Relaxed structures: P6/mmm TaB2(0001) on P63/mmc ZrNi3(0001)

3 cells of TaB2(0001) on 1 of ZrNi3(0001), with [01-10] along [11-20]; the film is strained by −1.7% and −1.7% in the plane and +1.7% along its normal. The learned potential PET-MAD placed the film on the substrate, for up to three pairs of terminations. DFT then relaxed up to 6 Å on each side of the interface, with the rest of the substrate held and the rest of the film rigid, and the same atoms of each slab alone.

The strained slab of P6/mmm TaB2(0001) alone (24 B and 12 Ta atoms), relaxed in r2SCAN+rVV10:
36
Lattice="5.2483 0 0 -2.6241 4.5451 0 0 0 25.6" pbc="T T F"
Ta 0.703 0.393 7.027
Ta 3.327 1.908 7.027
Ta 0.703 3.423 7.027
B 2.453 0.393 8.562
B 4.202 0.392 8.562
B -0.171 1.909 8.562
B 1.578 1.907 8.562
B -1.046 3.422 8.562
B 2.453 3.424 8.562
Ta 0.703 0.393 10.24
Ta 3.328 1.908 10.24
Ta 0.703 3.423 10.24
B 2.453 0.393 11.917
B 4.202 0.393 11.917
B -0.171 1.908 11.917
B 1.578 1.908 11.917
B -1.046 3.423 11.917
B 2.453 3.423 11.917
Ta 0.703 0.393 13.6
Ta 3.327 1.908 13.6
Ta 0.703 3.423 13.6
B 2.452 0.393 15.272
B 4.202 0.392 15.272
B -0.172 1.908 15.272
B 1.577 1.907 15.272
B -1.047 3.422 15.272
B 2.452 3.423 15.272
Ta 0.704 0.39 16.942
Ta 3.328 1.905 16.942
Ta 0.703 3.42 16.942
B 2.455 0.391 18.599
B 4.204 0.39 18.598
B -0.17 1.906 18.599
B 1.58 1.905 18.598
B -1.044 3.42 18.598
B 2.455 3.421 18.599

The interface (24 B, 18 Ni, 12 Ta and 6 Zr atoms), relaxed in r2SCAN+rVV10:
60
Lattice="5.2483 0 0 -2.6241 4.5451 0 0 0 38.4" pbc="T T F"
Zr 0.002 3.032 7.139
Ni 1.296 0.746 7.187
Ni 3.952 0.751 7.186
Ni 2.624 3.05 7.188
Ni 0.001 1.429 9.244
Ni -1.388 3.832 9.246
Ni 1.388 3.833 9.246
Zr 2.624 1.516 9.264
Ni 1.217 0.703 11.384
Ni 4.031 0.704 11.383
Zr 0 3.03 11.371
Ni 2.624 3.141 11.384
Ni -0.001 1.408 13.504
Zr 2.625 1.515 13.5
Ni -1.406 3.842 13.503
Ni 1.404 3.842 13.504
Ni 1.221 0.706 15.647
Zr -0.001 3.03 15.579
Ni 2.623 3.134 15.647
Ni 4.023 0.707 15.65
Ni -0.002 1.454 17.716
Ni -1.368 3.819 17.712
Ni 1.364 3.819 17.716
Zr 2.622 1.516 17.811
B -0.863 1.516 19.654
B 0.858 1.517 19.655
B -1.743 3.045 19.654
B 1.738 3.043 19.655
B -0.885 4.53 19.654
B 0.879 4.533 19.654
Ta 2.62 1.517 21.304
Ta 5.247 0 21.367
Ta -0.002 3.03 21.359
B 1.748 0.003 23.008
B 3.496 0.004 23.008
B 0.876 1.516 23.009
B 4.368 1.514 23.008
B 1.748 3.027 23.009
B 3.495 3.028 23.008
Ta 5.246 0 24.698
Ta 2.622 1.515 24.698
Ta -0.002 3.03 24.698
B 1.747 0 26.381
B 3.497 0 26.381
B 0.873 1.515 26.381
B 4.372 1.515 26.381
B 1.747 3.03 26.381
B 3.497 3.03 26.381
Ta 2.622 1.513 28.075
Ta -0.002 3.029 28.075
Ta 2.622 4.544 28.075
B 3.495 0 29.73
B 0.871 1.515 29.73
B 4.37 1.514 29.73
B 1.746 3.029 29.73
B 3.495 3.03 29.73
B -0.878 4.544 29.73
Ta 2.621 1.514 31.294
Ta -0.003 3.029 31.294
Ta 2.621 4.544 31.294

The strained slab of P6/mmm TaB2(0001) alone (24 B and 12 Ta atoms), relaxed in r2SCAN+rVV10:
36
Lattice="5.2483 0 0 -2.6241 4.5451 0 0 0 25.6" pbc="T T F"
B 3.498 0.002 7.026
B 0.873 1.517 7.026
B 4.371 1.515 7.027
B -1.751 3.033 7.026
B 1.746 3.029 7.027
B -0.877 4.545 7.027
Ta 5.246 0.001 8.694
Ta 2.622 1.516 8.694
Ta -0.002 3.031 8.694
B 1.747 0 10.329
B 3.497 0.002 10.329
B 0.873 1.517 10.329
B 4.371 1.515 10.329
B -1.751 3.032 10.329
B 1.747 3.03 10.329
Ta 5.246 0.001 12.001
Ta 2.622 1.516 12.001
Ta -0.002 3.031 12.001
B 1.748 0.001 13.683
B 3.497 0.001 13.683
B 0.873 1.516 13.683
B 4.372 1.516 13.683
B 1.748 3.031 13.683
B 3.497 3.031 13.683
Ta 2.622 1.514 15.378
Ta -0.002 3.029 15.378
Ta 2.622 4.544 15.378
B 3.495 0 17.033
B 0.871 1.516 17.033
B 4.37 1.514 17.032
B 1.746 3.029 17.032
B 3.495 3.03 17.033
B -0.878 4.544 17.032
Ta 5.246 0 18.596
Ta 2.621 1.515 18.596
Ta -0.003 3.03 18.596
